Relaxed structures from a DFT study of the 180° domain wall on (010) in polar orthorhombic (Pca21) Hf0.5Zr0.5O2

They can include metastable forms and reference structures, such as a clean host or a free molecule. Learned potentials proposed many of the starting structures, and made any amorphous part.

The unit cell (Hf0.5Zr0.5O2), relaxed in r2SCAN+rVV10:
{"group": "Pc", "cell": {"a": 5.032, "b": 5.089, "c": 5.303, "beta": 90.0}, "sites": [["Hf", "2a", 0.003, 0.2669, 0.4671], ["O", "2a", 0.252, 0.4636, 0.7279], ["O", "2a", 0.3624, 0.0715, 0.3699], ["O", "2a", 0.755, 0.4638, 0.7693], ["O", "2a", 0.8645, 0.0663, 0.1364], ["Zr", "2a", 0.5032, 0.2656, 0.0295]]}

The unit cell (Hf0.5Zr0.5O2), relaxed in LDA:
{"group": "Pc", "cell": {"a": 4.98, "b": 5.047, "c": 5.249, "beta": 90.0}, "sites": [["Hf", "2a", 0.0016, 0.2677, 0.4668], ["O", "2a", 0.2529, 0.4618, 0.7308], ["O", "2a", 0.3632, 0.0733, 0.3702], ["O", "2a", 0.7555, 0.4624, 0.7665], ["O", "2a", 0.865, 0.0681, 0.1355], ["Zr", "2a", 0.5018, 0.2664, 0.0302]]}

The unit cell (Hf0.5Zr0.5O2), relaxed in HSE06:
{"group": "Pc", "cell": {"a": 5.044, "b": 5.096, "c": 5.309, "beta": 90.0}, "sites": [["Hf", "2a", 0.0058, 0.2658, 0.4673], ["O", "2a", 0.254, 0.4679, 0.7243], ["O", "2a", 0.3586, 0.0661, 0.3663], ["O", "2a", 0.7558, 0.4666, 0.7734], ["O", "2a", 0.8597, 0.0635, 0.1387], ["Zr", "2a", 0.5062, 0.2647, 0.03]]}

The unit cell (Hf0.5Zr0.5O2), relaxed in r2SCAN:
{"group": "Pc", "cell": {"a": 5.049, "b": 5.101, "c": 5.318, "beta": 90.0}, "sites": [["Hf", "2a", 0.0045, 0.2662, 0.4672], ["O", "2a", 0.253, 0.4657, 0.7249], ["O", "2a", 0.3598, 0.0688, 0.3683], ["O", "2a", 0.756, 0.4657, 0.7722], ["O", "2a", 0.8619, 0.0637, 0.1381], ["Zr", "2a", 0.5048, 0.2651, 0.0293]]}

The unit cell (Hf0.5Zr0.5O2), relaxed in PBEsol:
{"group": "Pc", "cell": {"a": 5.024, "b": 5.084, "c": 5.295, "beta": 90.0}, "sites": [["Hf", "2a", 0.0028, 0.2669, 0.4669], ["O", "2a", 0.2535, 0.4638, 0.728], ["O", "2a", 0.3616, 0.0707, 0.3691], ["O", "2a", 0.7558, 0.4637, 0.7695], ["O", "2a", 0.8632, 0.0665, 0.1365], ["Zr", "2a", 0.503, 0.2658, 0.03]]}
